Crystal record: KMg4AsO3 (P-6m2)

This crystal was modelled from KZn4PO3 (P-6m2; itself a randomly generated crystal) by replacing P by As, then replacing Zn by Mg.

We optimised the atoms and lattice with plane-wave PBE in VASP, keeping the symmetry. We then ran the hybrid HSE06 (VASP) and MS2 (GPAW) on the result. For comparison we relaxed it with the machine-learned potential SevenNet-0.

Computing times, on virtual CPUs of a shared server
Method | k-points | One run
PBE (VASP) | 5×5×6 | not given
MS2 (GPAW) | 5×5×6 | 8.8 min on 2 CPUs
HSE06 (VASP) | 3×3×4 | not given
SevenNet-0 | n/a | under 1 s on 1 CPU
One run is the wall time to compute the 9-atom cell from scratch, at fixed geometry with those k-points, plus any analysis of its bands, orbitals and charges, which differs between methods.

The HSE06 k-mesh misses a band edge, which was reached by a step of 0.14 eV along the PBE bands.

The crystal is hexagonal (P-6m2). Its primitive cell in extended XYZ format, in Å:
9
Lattice="6.5846 0 0 -3.2923 5.7024 0 0 0 4.3487" pbc="T T T"
O 3.292 0.049 0
O 4.896 2.827 0
O 1.688 2.827 0
As 0 0 2.174
K 3.292 1.901 2.174
Mg 5.057 0.882 0
Mg 1.528 0.882 0
Mg 3.292 3.938 0
Mg 0 3.802 0

Band gap (eV): PBE gives 1.26, HSE06 gives 2.17, MS2 gives 1.73
Formation energy (eV/atom): PBE gives −1.691, SevenNet-0 gives −1.688
Volume per atom (Å³): PBE gives 18.14, SevenNet-0 gives 19.29
Bulk modulus (GPa): SevenNet-0 gives 47
Harmonic-mean electron mass (m_e): PBE gives 0.172
Harmonic-mean hole mass (m_e): PBE gives 0.82

In PBE the gap is indirect; the valence edge is mainly As p and O p; the conduction edge is mainly As s and Mg s.

At 0 K, SevenNet-0 finds it unstable, with imaginary vibration in a supercell of 72 atoms (down to 49i cm⁻¹).